Relaxed structures from a DFT study of randomly placed Ni vacancies in Al3Ni (Pnma); 6.2 per 100 lattice sites, or 25% of the Ni sites

They can include metastable forms, forms that only their symmetry keeps from distorting, and reference structures, such as a clean host or a free molecule. Many lattices were held, and may come from another functional. Learned potentials proposed many of the starting structures, and made any amorphous part.

A periodic cell (144 Al and 36 Ni atoms), relaxed in PBEsol with the lattice free:
180
Lattice="12.9227 -0.005 0.0029 -0.0033 -0.0077 -14.3305 -0.0055 14.6507 0.0079" pbc="T T T"
Ni 8.847 1.802 -13.988
Ni 8.897 9.168 -13.998
Al 12.886 5.526 -13.93
Al 6.39 12.797 -13.914
Al 12.893 12.772 -13.907
Al 10.815 3.244 -13.77
Al 4.273 0.411 -13.684
Al 10.856 0.395 -13.719
Al 4.325 3.345 -13.669
Al 6.325 5.528 -13.692
Al 10.861 7.744 -13.702
Al 4.268 10.572 -13.655
Al 4.246 7.702 -13.593
Al 10.919 10.541 -13.641
Al 1.271 7.743 -12.684
Al 1.202 0.425 -12.637
Al 7.53 0.407 -12.586
Al 1.213 3.258 -12.639
Al 7.552 3.259 -12.574
Al 1.168 10.512 -12.638
Al 7.605 7.745 -12.523
Al 7.581 10.563 -12.548
Al 3.205 5.49 -12.401
Al 9.58 5.491 -12.367
Al 3.151 12.8 -12.353
Al 9.675 12.802 -12.366
Ni 5.549 1.831 -12.266
Ni 12.137 1.845 -12.273
Ni 5.576 9.16 -12.233
Ni 0.851 5.53 -11.669
Ni 0.846 12.789 -11.679
Ni 7.32 12.824 -11.676
Al 9.782 1.843 -11.555
Al 9.81 9.14 -11.466
Al 3.271 1.839 -11.419
Al 11.853 4.084 -11.364
Al 3.286 9.174 -11.385
Al 5.398 4.094 -11.28
Al 5.4 6.877 -11.297
Al 11.839 6.999 -11.344
Al 11.848 11.326 -11.271
Al 5.355 11.413 -11.301
Al 5.342 14.237 -11.282
Al 11.874 14.244 -11.291
Al 2.113 4.082 -10.198
Al 8.416 4.094 -10.203
Al 2.115 6.922 -10.185
Al 8.437 6.872 -10.201
Al 8.571 11.344 -10.208
Al 2.04 11.375 -10.152
Al 2.048 14.246 -10.167
Al 8.566 14.231 -10.203
Al 6.486 1.814 -9.99
Al 0.042 1.868 -9.983
Ni 10.448 5.489 -9.983
Al 0.016 9.126 -10.018
Al 6.582 9.183 -9.997
Ni 10.536 12.817 -9.865
Ni 4.125 5.491 -9.805
Ni 4.043 12.814 -9.828
Ni 8.82 1.814 -9.344
Ni 2.361 1.858 -9.192
Ni 2.368 9.119 -9.183
Al 12.787 5.501 -9.144
Al 6.397 12.794 -9.11
Al 10.722 3.277 -8.967
Al 10.727 7.743 -8.992
Al 12.859 12.806 -9.018
Al 4.317 0.402 -8.917
Al 10.775 0.396 -8.933
Al 4.339 3.254 -8.893
Al 4.364 7.721 -8.903
Al 4.327 10.578 -8.925
Al 10.8 10.582 -8.925
Al 6.413 5.486 -8.845
Al 7.698 7.806 -7.857
Al 1.071 0.364 -7.823
Al 7.611 0.405 -7.792
Al 7.64 3.227 -7.776
Al 1.03 3.287 -7.792
Al 1.023 7.713 -7.783
Al 1.074 10.587 -7.817
Al 7.681 10.571 -7.839
Al 9.523 5.539 -7.696
Al 3.168 5.5 -7.561
Al 3.098 12.798 -7.577
Al 9.655 12.789 -7.592
Ni 12.024 1.841 -7.518
Ni 11.992 9.142 -7.456
Ni 5.688 9.159 -7.509
Ni 5.627 1.82 -7.438
Ni 7.32 12.817 -6.864
Al 3.258 1.829 -6.754
Ni 0.738 5.484 -6.823
Al 3.31 9.136 -6.762
Al 9.736 1.849 -6.636
Al 9.756 9.122 -6.604
Al 5.442 4.063 -6.52
Al 11.629 4.067 -6.497
Al 5.523 6.914 -6.509
Al 11.665 6.871 -6.521
Al 5.394 11.365 -6.525
Al 11.877 11.402 -6.493
Al 5.343 14.236 -6.536
Al 11.803 14.279 -6.494
Al 1.986 11.397 -5.465
Al 1.99 14.212 -5.458
Al 2.126 4.088 -5.41
Al 8.58 4.161 -5.434
Al 2.119 6.893 -5.416
Al 8.415 6.873 -5.422
Al 8.564 11.378 -5.394
Al 8.612 14.29 -5.423
Al -0.001 1.871 -5.278
Al 6.607 1.816 -5.188
Ni 4.148 5.489 -5.169
Al 0.006 9.103 -5.197
Al 6.513 9.151 -5.17
Ni 4.004 12.803 -5.139
Ni 10.561 12.816 -5.077
Ni 2.312 1.847 -4.527
Ni 2.363 9.125 -4.547
Al 12.745 5.44 -4.351
Ni 8.822 9.124 -4.394
Al 6.374 12.845 -4.352
Al 12.835 12.846 -4.242
Al 4.266 0.399 -4.147
Al 10.823 0.472 -4.067
Al 4.339 3.23 -4.139
Al 10.716 3.209 -4.08
Al 6.391 5.445 -4.097
Al 10.735 7.612 -4.135
Al 4.336 7.711 -4.118
Al 4.272 10.581 -4.129
Al 10.777 10.559 -4.139
Al 7.708 0.417 -3.056
Al 1.161 0.411 -3.006
Al 1.132 3.2 -2.974
Al 7.721 3.238 -3.039
Al 7.543 7.642 -2.95
Al 1.15 7.743 -2.992
Al 1.148 10.571 -3.017
Al 7.559 10.564 -2.984
Al 3.218 5.437 -2.935
Ni 5.713 1.823 -2.766
Al 9.552 5.464 -2.772
Al 3.189 12.836 -2.816
Al 9.648 12.839 -2.81
Ni 5.6 9.132 -2.659
Ni 12.074 9.133 -2.738
Ni 0.894 5.473 -2.131
Ni 7.312 12.796 -2.1
Ni 0.848 12.817 -2.049
Al 3.357 1.856 -1.867
Al 3.267 9.143 -1.86
Al 9.749 9.121 -1.947
Al 9.889 1.818 -1.837
Al 11.799 4.058 -1.8
Al 11.8 6.882 -1.804
Al 11.814 11.358 -1.753
Al 5.377 14.268 -1.763
Al 5.404 4.104 -1.718
Al 5.318 11.365 -1.73
Al 11.832 14.283 -1.738
Al 5.203 6.878 -1.626
Al 2.149 4 -0.666
Al 2.242 6.881 -0.72
Al 2.144 11.364 -0.665
Al 2.121 14.302 -0.653
Al 8.46 4.096 -0.601
Al 8.513 6.9 -0.561
Al 8.626 11.378 -0.614
Al 8.575 14.235 -0.616
Al 0.105 1.864 -0.499
Al 0.176 9.112 -0.52
Al 6.497 1.85 -0.446
Al 6.5 9.119 -0.388
Ni 10.494 5.49 -0.31
Ni 4.082 12.831 -0.28
Ni 10.56 12.808 -0.3

A periodic cell (144 Al and 36 Ni atoms), relaxed in PBEsol with the lattice free:
180
Lattice="-6.4645 7.333 -9.5702 6.4294 -7.3313 -9.5445 -12.8902 -7.3289 -0.0239" pbc="T T T"
Al -8.475 -4.066 -18.443
Al -5.444 -4.093 -17.412
Al -11.823 -6.881 -17.345
Al -3.277 -1.881 -17.185
Ni -5.616 -1.844 -16.517
Ni 0.803 -1.773 -16.375
Al -9.558 -5.459 -16.304
Al -7.608 -7.694 -16.103
Al -7.583 -3.256 -16.053
Al -1.081 -3.277 -16.099
Al -1.182 -0.363 -16.047
Al -10.788 -3.204 -14.956
Al -4.379 -3.248 -14.999
Al -4.318 -0.404 -14.995
Al -10.834 -7.73 -14.914
Al -6.449 -5.501 -14.916
Al -12.904 -5.43 -14.885
Al 2.031 -3.245 -14.934
Ni -8.877 -9.167 -14.654
Ni -8.808 -1.809 -14.577
Ni -2.377 -1.85 -14.615
Ni -10.597 -5.459 -14.061
Ni -4.102 -5.522 -14.139
Al -13.125 -1.848 -13.961
Al -6.543 -9.186 -13.926
Al -8.554 -6.888 -13.76
Al -6.449 -1.802 -13.784
Al -0.072 -1.825 -13.787
Al -2.147 -6.926 -13.749
Al -8.554 -4.074 -13.708
Al -2.136 -4.083 -13.731
Al -8.521 0.439 -13.713
Al -15.055 -4.168 -13.638
Al -2.023 0.412 -13.566
Al -5.321 -4.068 -12.653
Al -5.132 3.193 -12.652
Al -11.933 -6.896 -12.642
Al -5.392 -6.929 -12.633
Al -11.89 -4.069 -12.603
Al 1.192 -4.106 -12.613
Al -11.804 0.4 -12.61
Al -5.172 0.445 -12.635
Al -9.885 -9.132 -12.428
Al -3.333 -9.146 -12.389
Ni -0.787 -5.506 -12.356
Al -16.248 -1.847 -12.45
Al -9.715 -1.816 -12.365
Al -3.295 -1.849 -12.369
Ni -7.308 -5.49 -12.204
Ni -7.181 1.83 -12.233
Ni -12.105 -1.831 -11.718
Ni -5.677 -9.155 -11.617
Al -9.668 -5.523 -11.56
Al -3.14 -5.487 -11.55
Al -9.569 1.819 -11.55
Al -1.092 -7.711 -11.35
Al 3.269 -5.444 -11.366
Al -14.095 -0.421 -11.412
Al -7.674 -10.535 -11.296
Al -7.66 -7.75 -11.32
Al -14.103 -3.28 -11.328
Al -7.471 -3.254 -11.315
Al -0.986 -3.246 -11.303
Al -7.382 -0.425 -11.335
Al -3.085 1.777 -11.285
Al -7.366 4.074 -11.313
Al -1.06 -0.398 -11.188
Al -10.988 -7.751 -10.265
Al -10.785 -3.241 -10.251
Al -4.448 -0.491 -10.26
Al -4.498 4.136 -10.263
Al -4.317 -10.591 -10.195
Al -4.322 -7.724 -10.208
Al 2.11 -7.745 -10.188
Al -4.404 -3.306 -10.248
Al 1.922 -3.182 -10.165
Al -17.329 -0.358 -10.245
Al -10.774 -0.427 -10.236
Al -10.755 4.061 -10.244
Al -12.955 -5.457 -10.062
Al 0.061 -5.475 -10.064
Al -12.862 1.808 -10.135
Al -6.395 -12.8 -9.971
Al -6.375 -5.528 -9.967
Ni -2.39 -9.149 -9.878
Ni -2.418 -1.874 -9.918
Ni -15.4 -1.816 -9.915
Ni -8.758 -1.813 -9.915
Al -6.256 1.841 -9.948
Ni -8.771 5.484 -9.931
Ni -10.56 -5.478 -9.317
Ni -10.558 1.824 -9.302
Ni -4.032 -12.775 -9.189
Al -6.617 -9.154 -9.164
Al -0.077 -9.172 -9.17
Ni -4.016 -5.547 -9.236
Ni 2.305 -5.492 -9.181
Al -13.038 -1.817 -9.213
Al -8.636 -6.959 -8.977
Al -8.587 -4.075 -8.963
Al -6.496 -1.853 -9.038
Al -8.556 0.425 -8.97
Al -8.553 3.242 -8.955
Al -6.536 5.527 -9.021
Al -8.652 -11.328 -8.93
Al -2.004 -6.928 -8.886
Al 4.274 -6.929 -8.888
Al -15.196 -4.066 -8.928
Al -2.075 -4.114 -8.923
Al -14.985 0.424 -8.941
Al -2.271 0.42 -8.888
Al -0.162 -1.86 -8.838
Al -11.875 -6.893 -7.892
Al -11.857 -4.051 -7.886
Al -11.872 0.434 -7.87
Al -5.405 -11.369 -7.773
Al -9.866 -9.119 -7.783
Al -5.375 -6.936 -7.777
Al 1.06 -6.905 -7.761
Al -5.32 -4.113 -7.797
Al -5.159 0.398 -7.804
Al -5.187 3.263 -7.8
Al 1.125 -4.032 -7.701
Al -3.3 -9.158 -7.607
Al -3.246 -1.896 -7.611
Al -16.207 -1.769 -7.611
Al -9.72 -1.793 -7.649
Ni -7.163 1.821 -7.55
Ni -7.346 -12.808 -7.532
Ni -13.86 -5.47 -7.499
Ni -7.325 -5.5 -7.497
Ni -12.079 -1.801 -6.981
Ni -5.694 -9.16 -6.855
Al -9.671 -5.503 -6.797
Al -3.048 -5.539 -6.758
Ni -5.579 -1.894 -6.834
Al -9.575 1.832 -6.814
Al -7.708 -7.763 -6.581
Al 3.232 -5.494 -6.605
Al -7.579 -3.28 -6.558
Al -14.03 -3.233 -6.571
Al -7.506 -0.406 -6.585
Al -7.76 -10.564 -6.52
Al -1.098 -7.718 -6.487
Al -1.122 -3.354 -6.514
Al -1.059 -0.41 -6.473
Al -3.185 1.842 -6.445
Al -10.951 -7.754 -5.525
Al -10.813 -3.249 -5.498
Al -10.807 -0.413 -5.488
Al -4.317 -7.764 -5.405
Al -4.27 -3.284 -5.41
Al 2.209 -3.127 -5.412
Al -4.304 -0.431 -5.425
Al 0.131 -5.474 -5.281
Al -6.431 -5.551 -5.227
Al -12.889 -5.475 -5.246
Al -6.318 1.82 -5.235
Ni -8.825 -1.829 -5.097
Ni -2.3 -1.846 -5.059
Ni -10.553 -5.484 -4.55
Ni -4.067 -5.523 -4.533
Al -6.492 -1.839 -4.374
Al -8.656 -6.999 -4.202
Al -8.609 -4.075 -4.189
Al -15.076 -4.063 -4.145
Al -2.056 -4.115 -4.134
Al -0.022 -1.86 -4.103
Al -2.191 0.417 -4.076
Al -11.751 -6.937 -3.083
Al -11.83 -4.044 -3.063
Al -5.209 0.415 -3.077
Al -5.324 -4.09 -3.048
Ni -7.32 -5.508 -2.782
Al -3.217 -1.86 -2.798
Ni -13.779 -5.487 -2.692
Ni -5.598 -1.851 -2.114
Al -9.64 -5.492 -1.979
Al -7.58 -3.276 -1.798
Al -1.005 -0.408 -1.727

A periodic cell (144 Al and 36 Ni atoms), relaxed in PBEsol with the lattice free:
180
Lattice="-6.4138 0.0077 9.5806 -0.0053 14.6276 0.0082 -12.8884 -0.0006 -9.6224" pbc="T T T"
Al -12.993 5.493 -9.187
Al -12.991 12.802 -9.051
Al -11.858 3.255 -7.858
Al -11.684 7.715 -7.894
Al -11.715 10.596 -7.851
Al -11.928 0.422 -7.818
Ni -13.658 9.149 -7.573
Ni -12.073 5.457 -6.908
Al -9.623 1.807 -6.803
Ni -12.143 12.83 -6.78
Al -9.61 9.164 -6.683
Al -13.972 6.953 -6.555
Al -14.04 3.995 -6.542
Al -14.089 11.375 -6.539
Al -14.163 14.183 -6.5
Al -10.73 4.024 -5.461
Al -10.793 6.923 -5.458
Al -10.784 11.386 -5.413
Al -10.731 14.248 -5.423
Al -12.789 1.797 -5.308
Ni -8.799 5.494 -5.206
Al -12.84 9.198 -5.222
Ni -8.76 12.787 -5.219
Ni -15.215 5.51 -5.073
Ni -10.404 1.828 -4.463
Ni -10.504 9.151 -4.453
Al -12.894 5.474 -4.362
Al -6.479 5.491 -4.383
Al -13.012 12.799 -4.35
Al -6.512 12.804 -4.311
Al -14.95 0.383 -4.151
Al -8.407 0.429 -4.172
Al -14.925 3.233 -4.172
Al -8.382 3.264 -4.155
Al -8.517 7.689 -4.218
Al -8.519 10.566 -4.22
Al -15 7.756 -4.132
Al -15.04 10.618 -4.127
Al -5.428 0.393 -3.059
Al -11.766 3.238 -3.06
Al -5.428 3.317 -3.077
Al -5.339 7.626 -3.096
Al -5.339 10.617 -3.064
Al -11.749 0.44 -3.027
Al -9.672 5.463 -2.978
Al -11.769 7.714 -3.033
Al -11.757 10.561 -2.988
Al -9.674 12.814 -2.984
Al -16.168 12.832 -2.883
Al -16.138 5.472 -2.847
Ni -7.243 9.117 -2.808
Ni -13.732 9.152 -2.653
Ni -13.729 1.83 -2.635
Ni -11.937 5.486 -2.091
Ni -11.934 12.805 -2.116
Al -16.07 1.828 -1.961
Al -9.456 1.856 -2.025
Al -3.222 1.853 -1.965
Al -9.539 9.125 -2.014
Al -3.219 9.127 -1.951
Ni -5.676 12.813 -2.035
Al -13.952 4.079 -1.761
Al -13.972 6.915 -1.758
Al -16.074 9.158 -1.837
Al -13.993 11.401 -1.774
Al -7.641 11.364 -1.751
Al -13.97 14.191 -1.779
Al -7.556 4.133 -1.7
Al -7.615 6.875 -1.725
Al -7.643 14.224 -1.72
Al -17.226 4.07 -0.673
Al -10.63 4.068 -0.689
Al -4.407 4.057 -0.655
Al -17.238 6.943 -0.706
Al -10.566 6.901 -0.671
Al -4.441 6.884 -0.667
Al -17.324 11.425 -0.722
Al -17.324 14.197 -0.671
Al -6.322 1.858 -0.596
Al -6.349 9.099 -0.594
Al -10.572 11.409 -0.639
Al -4.341 11.393 -0.617
Al -10.653 14.206 -0.649
Al -4.301 14.226 -0.609
Al -12.779 1.846 -0.445
Al -12.77 9.129 -0.436
Ni -15.255 5.503 -0.309
Ni -2.443 5.501 -0.328
Ni -15.319 12.794 -0.306
Ni -2.328 12.779 -0.311
Ni -10.421 1.825 0.228
Ni -17.019 1.835 0.308
Ni -4.135 9.145 0.337
Ni -10.377 9.156 0.286
Ni -4.023 1.82 0.361
Al -12.869 5.517 0.362
Al -12.89 12.784 0.425
Al -6.517 12.8 0.434
Al -6.591 5.511 0.531
Al -15.041 0.402 0.569
Al -8.416 0.39 0.641
Al -8.446 3.226 0.636
Al -15.015 3.257 0.593
Al -15.07 7.748 0.614
Al -2.164 7.714 0.64
Al -2.108 10.544 0.607
Al -15.117 10.562 0.612
Al -2.007 0.413 0.682
Al -2.07 3.265 0.674
Al -8.404 7.781 0.71
Al -8.34 10.545 0.71
Al -11.72 0.359 1.662
Al -11.699 3.251 1.689
Al -11.71 7.747 1.706
Al -11.731 10.605 1.662
Al -5.449 10.6 1.73
Al -5.37 0.348 1.767
Al -5.351 3.246 1.783
Al -9.638 5.491 1.763
Al -5.382 7.725 1.782
Al -9.726 12.785 1.769
Al -16.158 5.488 1.943
Al -3.429 12.763 1.894
Ni -13.7 1.821 1.964
Al -3.278 5.503 1.977
Ni -13.755 9.161 2.013
Al -16.202 12.818 1.974
Ni -7.284 1.809 2.206
Ni -11.958 5.493 2.592
Al -3.089 1.782 2.809
Ni -5.594 5.491 2.759
Al -9.539 9.236 2.836
Al -3.153 9.201 2.786
Al -9.62 1.77 2.854
Al -13.928 6.911 2.942
Al -13.929 4.049 2.96
Al -7.593 4.081 3.032
Al -13.879 11.407 2.95
Al -13.926 14.239 2.959
Al -7.592 6.935 3.069
Al -7.559 11.472 3.103
Al -7.639 14.155 3.103
Al -10.837 11.432 4.036
Al -10.75 4.08 4.122
Al -10.718 6.918 4.105
Al -4.445 11.424 4.113
Al -10.825 14.165 4.056
Al -12.772 1.805 4.181
Al -4.265 4.058 4.163
Al -4.286 6.93 4.156
Al -6.397 9.184 4.243
Al -4.325 14.141 4.154
Al -12.778 9.172 4.269
Al -6.361 1.76 4.397
Ni -8.791 5.486 4.607
Ni -4.066 9.168 5.007
Ni -10.573 1.82 5.114
Ni -4.017 1.813 5.062
Ni -10.5 9.175 5.076
Al -6.456 5.473 5.226
Al -8.583 3.222 5.416
Al -8.52 7.776 5.418
Al -8.562 10.612 5.431
Al -6.545 12.825 5.405
Al -8.638 0.351 5.451
Al -5.264 0.357 6.542
Al -5.305 3.243 6.536
Al -5.267 10.575 6.545
Al -5.299 7.758 6.556
Al -9.724 12.802 6.735
Ni -7.282 1.825 6.83
Al -9.849 5.485 6.783
Ni -7.286 9.155 6.975
Ni -5.589 5.476 7.474
Al -7.563 4.065 7.797
Al -7.553 6.899 7.792
Al -7.501 11.421 7.766
Al -7.532 14.212 7.779
Al -6.374 1.828 9.046
Al -6.266 9.144 9.182
